Relaxed surfaces of LiCu2PS4 (I-42m)

Miller indices refer to the conventional cell with roughly a = 5.5 Å, c = 9.8 Å. A slab's termination, or an adsorbate's site, needn't be the most stable one. Unless it was free, the lattice is the bulk crystal's, which may come from another functional.

A (101) slab (12 Cu, 6 Li, 6 P and 24 S atoms), relaxed in r2SCAN with the first 18 atoms held:
48
Lattice="6.1873 0 0 -1.4384 9.7457 0 0 0 28.3405" pbc="T T F"
Li 3.813 1.157 11.804
Li 0 6.03 11.804
S 1.54 0.577 12.542
S 3.915 5.45 12.542
Cu 0.719 2.664 12.987
Cu 3.094 7.537 12.987
S 4.756 2.385 13.714
S 0.944 7.258 13.714
P 3.813 4.172 14.17
P 0 9.045 14.17
S 1.824 3.814 14.627
S 4.198 8.687 14.627
Cu 4.532 0.807 15.354
Cu 0.719 5.679 15.354
S 2.382 0.167 15.798
S 4.756 5.04 15.798
Li 1.438 2.314 16.537
Li 3.813 7.187 16.537
S 0.121 4.228 7.783
S 2.488 9.115 7.767
Li -1.298 8.895 8.069
Cu 3.151 1.217 8.771
Cu -0.832 5.983 8.79
S 3.149 6.048 8.81
S 0.944 1.229 8.954
P 0.017 3.061 9.395
P 2.339 7.856 9.369
S 0.285 7.581 9.827
S 4.224 2.693 9.964
Cu 3.098 4.594 10.563
Cu -0.788 9.46 10.662
S 3.267 8.705 11.041
S 0.969 3.874 11.066
S 5.347 1.701 17.298
S 1.516 6.582 17.278
Cu 0.799 8.71 17.701
Cu 4.602 3.843 17.752
S 2.422 3.551 18.406
S 4.833 8.396 18.472
P 1.414 5.296 18.926
P 5.296 0.478 18.987
S 3.292 0.074 19.421
S -0.516 4.834 19.501
Cu 4.285 6.554 19.536
Cu 1.893 1.783 19.579
Li 0.635 7.923 20.27
S 2.308 6.171 20.536
S -0.025 1.282 20.598

A (101) slab (12 Cu, 6 Li, 6 P and 24 S atoms), relaxed in r2SCAN:
48
Lattice="5.4206 0 0 0 11.1242 0 0 0 28.3405" pbc="T T F"
S 4.237 3.785 7.728
S 1.501 9.411 7.822
Li 0.703 0.593 8.134
Cu 2.972 2.328 8.822
S 1.232 5.783 8.797
Cu 0.262 7.77 8.764
S 3.863 0.3 8.957
P 5.348 4.276 9.324
P 2.671 9.773 9.441
S 1.097 2.577 9.906
S 3.843 8.132 9.924
Cu 2.591 6.302 10.538
Cu 5.305 0.782 10.696
S 4.2 4.729 11.011
S 1.485 10.293 11.082
Li 2.644 2.989 11.829
Li 5.372 8.496 11.826
S 1.459 6.681 12.498
S 4.135 1.165 12.592
Cu 5.362 5.032 12.941
Cu 2.647 10.611 13.009
S 3.833 8.79 13.704
S 1.128 3.247 13.75
P 2.648 7.144 14.131
P 5.358 1.619 14.21
S 3.838 5.516 14.59
S 1.123 11.096 14.637
Cu 5.358 9.276 15.332
Cu 2.652 3.73 15.399
S 1.425 7.597 15.749
S 4.169 2.081 15.843
Li 2.662 0.266 16.514
Li 5.354 5.774 16.512
S 1.489 4.034 17.329
S 4.195 9.594 17.258
Cu 2.594 7.981 17.644
Cu 5.301 2.46 17.802
S 1.133 0.63 18.417
S 3.807 6.186 18.435
P 5.381 10.113 18.899
P 2.637 4.487 19.016
S 1.153 8.463 19.384
S 3.942 2.979 19.544
Cu 0.262 6.434 19.518
Cu 2.972 0.993 19.576
Li 3.413 8.17 20.206
S 4.212 10.475 20.519
S 1.526 4.977 20.612

A (101) slab (6 Cu, 3 Li, 3 P and 12 S atoms), relaxed in r2SCAN with the first 8 atoms held:
24
Lattice="5.4206 0 0 -2.7103 5.5621 0 0 0 27.6016" pbc="T T F"
Li 2.71 2.921 11.804
S 4.227 1.132 12.542
Cu 0 5.042 12.987
S 1.193 3.231 13.714
P 0 1.6 14.17
S -1.517 5.531 14.627
Cu 2.71 3.721 15.354
S 4.227 2.068 15.798
S -1.085 3.87 7.682
Li 0.826 0.565 8.144
Cu 3.085 2.362 8.736
S 3.982 0.335 8.866
P 0.047 4.25 9.36
S 1.206 2.524 9.825
Cu -0.026 0.734 10.676
S -1.12 4.72 11.012
Li 2.716 0.25 16.625
S 1.517 4.036 17.247
Cu -0.074 2.463 17.805
S 1.133 0.621 18.387
P 2.66 4.526 18.96
Cu 2.976 0.985 19.549
S 3.929 2.979 19.472
S 1.483 4.947 20.508

A (001) slab (6 Cu, 3 Li, 3 P and 12 S atoms), relaxed in r2SCAN:
24
Lattice="5.4206 0 0 0 5.4206 0 0 0 28.7113" pbc="T T F"
Cu 0 2.71 8.023
S 1.667 1.425 8.234
S 3.754 3.995 8.234
Li 0 0 9.484
P 2.71 2.71 9.475
S 3.908 1.532 10.703
S 1.512 3.888 10.703
Cu 2.71 0 11.914
Cu 0 2.71 11.931
S 1.195 1.191 13.153
S 4.226 4.229 13.153
P 0 0 14.356
Li 2.71 2.71 14.356
S 4.226 1.191 15.558
S 1.195 4.229 15.558
Cu 2.71 0 16.797
Cu 0 2.71 16.78
S 1.512 1.532 18.008
S 3.908 3.888 18.008
Li 0 0 19.228
P 2.71 2.71 19.236
S 3.754 1.425 20.477
S 1.667 3.995 20.477
Cu 0 2.71 20.688

A (112) slab (8 Cu, 4 Li, 4 P and 16 S atoms), relaxed in r2SCAN with the first 12 atoms held:
32
Lattice="6.1873 0 0 0 7.6659 0 0 0 25.9807" pbc="T T F"
Li 1.438 0 12.148
Cu 4.532 1.916 12.148
P 1.438 3.833 12.148
Cu 4.532 5.749 12.148
S 5.637 3.833 12.729
S 2.382 2.145 12.893
S 2.382 5.521 12.893
S 5.353 0 13.088
P 5.251 0 15.157
Cu 2.158 1.916 15.157
Li 5.251 3.833 15.157
Cu 2.158 5.749 15.157
S 4.033 0 7.035
P 3.816 0 8.944
Li 3.773 3.833 9.146
S 1.802 0 9.632
Cu 0.635 1.832 9.663
Cu 0.635 5.834 9.663
S 4.65 1.719 9.88
S 4.65 5.947 9.88
S 1.531 3.833 10.061
S 3.258 0 15.702
S 0.033 1.677 15.927
S 0.033 5.989 15.927
S 2.92 3.833 16.119
Cu 5.688 2.428 17.929
Cu 5.688 5.237 17.929
Li 3.027 0 18.08
P 2.808 3.833 18.209
S 3.716 2.159 18.972
S 0.863 3.833 18.96
S 3.716 5.506 18.972

A (213) slab (12 Cu, 6 Li, 6 P and 24 S atoms), relaxed in r2SCAN with the first 19 atoms held:
48
Lattice="6.1873 0 0 2.3744 11.886 0 0 0 26.9926" pbc="T T F"
S 4.756 4.833 11.306
Cu 6.907 8.509 11.498
S 1.824 6.508 11.574
Li 3.813 10.363 11.983
S 4.756 8.099 12.16
Cu 4.532 0.331 12.468
S 7.728 10.125 12.892
P 1.438 2.185 12.953
S 2.382 0.363 13.246
Cu 4.532 4.039 13.438
S 5.637 2.038 13.515
Li 1.438 5.893 13.924
S 2.382 3.629 14.101
Cu 4.532 7.747 14.409
S 5.353 5.655 14.832
P 7.626 9.601 14.894
S 2.382 7.78 15.187
Cu 4.532 11.455 15.379
S 5.637 9.454 15.455
S 6.228 11.284 6.998
Li 5.366 8.788 7.753
S 3.872 7.046 8.945
P 6.177 11.08 8.946
Cu 3.018 9.094 9.168
S 7.02 9.214 9.387
S 4.146 10.923 9.575
Cu 0.629 0.832 10.027
S 4.642 0.693 10.152
Li 3.788 2.912 10.297
S 1.521 2.673 10.886
Cu 6.917 4.73 11.031
P 3.83 6.682 10.971
Li 5.184 1.446 15.963
S 2.403 11.031 16.039
Cu 2.188 3.335 16.417
S 2.898 1.185 16.759
P 5.22 5.159 16.882
Cu 1.916 6.574 16.962
S 6.208 3.339 17.127
S 3.285 4.96 17.546
Li 5.384 8.877 17.78
S 6.144 6.57 18.037
Cu 8.08 11.245 18.176
P 2.838 0.679 18.821
Cu 5.699 2.072 18.883
S 6.104 10.719 19.091
S 0.878 0.455 19.512
S 3.686 2.145 19.87
